Relaxed structures from a DFT study of Pt on Ir's site in Ir (Fm-3m)

They can include metastable forms and reference structures, such as a clean host or a free molecule. Learned potentials proposed many of the starting structures, and made any amorphous part.

A periodic cell (Ir215Pt), relaxed in r2SCAN:
216
Lattice="0 11.5368 11.5368 11.5368 0 11.5368 11.5368 11.5368 0" pbc="T T T"
Pt 0 0 0
Ir 1.937 1.937 0
Ir 3.842 3.842 0
Ir 5.768 5.768 0
Ir 7.694 7.694 0
Ir 9.6 9.6 0
Ir 1.937 0 1.937
Ir 0 1.937 1.937
Ir 3.848 1.924 1.924
Ir 1.924 3.848 1.924
Ir 5.769 3.846 1.923
Ir 3.846 5.769 1.923
Ir 7.69 5.767 1.923
Ir 5.767 7.69 1.923
Ir 9.613 7.689 1.924
Ir 7.689 9.613 1.924
Ir 11.537 9.6 1.937
Ir 9.6 11.537 1.937
Ir 3.842 0 3.842
Ir 1.924 1.924 3.848
Ir 5.769 1.923 3.846
Ir 0 3.842 3.842
Ir 3.846 3.846 3.846
Ir 7.691 3.846 3.846
Ir 1.923 5.769 3.846
Ir 5.768 5.768 3.846
Ir 9.614 5.767 3.846
Ir 3.846 7.691 3.846
Ir 7.691 7.691 3.846
Ir 11.537 7.694 3.842
Ir 5.767 9.614 3.846
Ir 9.613 9.613 3.848
Ir 13.461 9.613 3.848
Ir 7.694 11.537 3.842
Ir 11.537 11.537 3.842
Ir 9.613 13.461 3.848
Ir 5.768 0 5.768
Ir 3.846 1.923 5.769
Ir 7.69 1.923 5.767
Ir 1.923 3.846 5.769
Ir 5.768 3.846 5.768
Ir 9.614 3.846 5.767
Ir 0 5.768 5.768
Ir 3.846 5.768 5.768
Ir 7.691 5.768 5.768
Ir 11.537 5.768 5.768
Ir 1.923 7.69 5.767
Ir 5.768 7.691 5.768
Ir 9.614 7.69 5.769
Ir 13.46 7.69 5.769
Ir 3.846 9.614 5.767
Ir 7.69 9.614 5.769
Ir 11.537 9.614 5.769
Ir 15.383 9.614 5.769
Ir 5.768 11.537 5.768
Ir 9.614 11.537 5.769
Ir 13.46 11.537 5.769
Ir 7.69 13.46 5.769
Ir 11.537 13.46 5.769
Ir 9.614 15.383 5.769
Ir 7.694 0 7.694
Ir 5.767 1.923 7.69
Ir 9.613 1.924 7.689
Ir 3.846 3.846 7.691
Ir 7.691 3.846 7.691
Ir 11.537 3.842 7.694
Ir 1.923 5.767 7.69
Ir 5.768 5.768 7.691
Ir 9.614 5.769 7.69
Ir 13.46 5.769 7.69
Ir 0 7.694 7.694
Ir 3.846 7.691 7.691
Ir 7.691 7.691 7.691
Ir 11.537 7.692 7.692
Ir 15.382 7.691 7.691
Ir 1.924 9.613 7.689
Ir 5.769 9.614 7.69
Ir 9.614 9.614 7.691
Ir 13.459 9.614 7.691
Ir 17.304 9.614 7.69
Ir 3.842 11.537 7.694
Ir 7.692 11.537 7.692
Ir 11.537 11.537 7.691
Ir 15.382 11.537 7.692
Ir 5.769 13.46 7.69
Ir 9.614 13.459 7.691
Ir 13.459 13.459 7.691
Ir 7.691 15.382 7.691
Ir 11.537 15.382 7.692
Ir 9.614 17.304 7.69
Ir 9.6 0 9.6
Ir 7.689 1.924 9.613
Ir 11.537 1.937 9.6
Ir 5.767 3.846 9.614
Ir 9.613 3.848 9.613
Ir 13.461 3.848 9.613
Ir 3.846 5.767 9.614
Ir 7.69 5.769 9.614
Ir 11.537 5.769 9.614
Ir 15.383 5.769 9.614
Ir 1.924 7.689 9.613
Ir 5.769 7.69 9.614
Ir 9.614 7.691 9.614
Ir 13.459 7.691 9.614
Ir 17.304 7.69 9.614
Ir 0 9.6 9.6
Ir 3.848 9.613 9.613
Ir 7.691 9.614 9.614
Ir 11.537 9.614 9.614
Ir 15.382 9.614 9.614
Ir 19.226 9.613 9.613
Ir 1.937 11.537 9.6
Ir 5.769 11.537 9.614
Ir 9.614 11.537 9.614
Ir 13.459 11.537 9.614
Ir 17.304 11.537 9.614
Ir 3.848 13.461 9.613
Ir 7.691 13.459 9.614
Ir 11.537 13.459 9.614
Ir 15.382 13.459 9.614
Ir 5.769 15.383 9.614
Ir 9.614 15.382 9.614
Ir 13.459 15.382 9.614
Ir 7.69 17.304 9.614
Ir 11.537 17.304 9.614
Ir 9.613 19.226 9.613
Ir 9.6 1.937 11.537
Ir 7.694 3.842 11.537
Ir 11.537 3.842 11.537
Ir 5.768 5.768 11.537
Ir 9.614 5.769 11.537
Ir 13.46 5.769 11.537
Ir 3.842 7.694 11.537
Ir 7.692 7.692 11.537
Ir 11.537 7.691 11.537
Ir 15.382 7.692 11.537
Ir 1.937 9.6 11.537
Ir 5.769 9.614 11.537
Ir 9.614 9.614 11.537
Ir 13.459 9.614 11.537
Ir 17.304 9.614 11.537
Ir 3.842 11.537 11.537
Ir 7.691 11.537 11.537
Ir 11.537 11.537 11.537
Ir 15.382 11.537 11.537
Ir 19.232 11.537 11.537
Ir 5.769 13.46 11.537
Ir 9.614 13.459 11.537
Ir 13.459 13.459 11.537
Ir 17.304 13.46 11.537
Ir 7.692 15.382 11.537
Ir 11.537 15.382 11.537
Ir 15.382 15.382 11.537
Ir 9.614 17.304 11.537
Ir 13.46 17.304 11.537
Ir 11.537 19.232 11.537
Ir 9.613 3.848 13.461
Ir 7.69 5.769 13.46
Ir 11.537 5.769 13.46
Ir 5.769 7.69 13.46
Ir 9.614 7.691 13.459
Ir 13.459 7.691 13.459
Ir 3.848 9.613 13.461
Ir 7.691 9.614 13.459
Ir 11.537 9.614 13.459
Ir 15.382 9.614 13.459
Ir 5.769 11.537 13.46
Ir 9.614 11.537 13.459
Ir 13.459 11.537 13.459
Ir 17.304 11.537 13.46
Ir 7.691 13.459 13.459
Ir 11.537 13.459 13.459
Ir 15.382 13.459 13.459
Ir 19.226 13.461 13.461
Ir 9.614 15.382 13.459
Ir 13.459 15.382 13.459
Ir 17.304 15.383 13.46
Ir 11.537 17.304 13.46
Ir 15.383 17.304 13.46
Ir 13.461 19.226 13.461
Ir 9.614 5.769 15.383
Ir 7.691 7.691 15.382
Ir 11.537 7.692 15.382
Ir 5.769 9.614 15.383
Ir 9.614 9.614 15.382
Ir 13.459 9.614 15.382
Ir 7.692 11.537 15.382
Ir 11.537 11.537 15.382
Ir 15.382 11.537 15.382
Ir 9.614 13.459 15.382
Ir 13.459 13.459 15.382
Ir 17.304 13.46 15.383
Ir 11.537 15.382 15.382
Ir 15.382 15.382 15.382
Ir 19.228 15.383 15.383
Ir 13.46 17.304 15.383
Ir 17.305 17.305 15.382
Ir 15.383 19.228 15.383
Ir 9.614 7.69 17.304
Ir 7.69 9.614 17.304
Ir 11.537 9.614 17.304
Ir 9.614 11.537 17.304
Ir 13.46 11.537 17.304
Ir 11.537 13.46 17.304
Ir 15.383 13.46 17.304
Ir 13.46 15.383 17.304
Ir 17.305 15.382 17.305
Ir 15.382 17.305 17.305
Ir 19.228 17.305 17.305
Ir 17.305 19.228 17.305
Ir 9.613 9.613 19.226
Ir 11.537 11.537 19.232
Ir 13.461 13.461 19.226
Ir 15.383 15.383 19.228
Ir 17.305 17.305 19.228
Ir 19.228 19.228 19.228
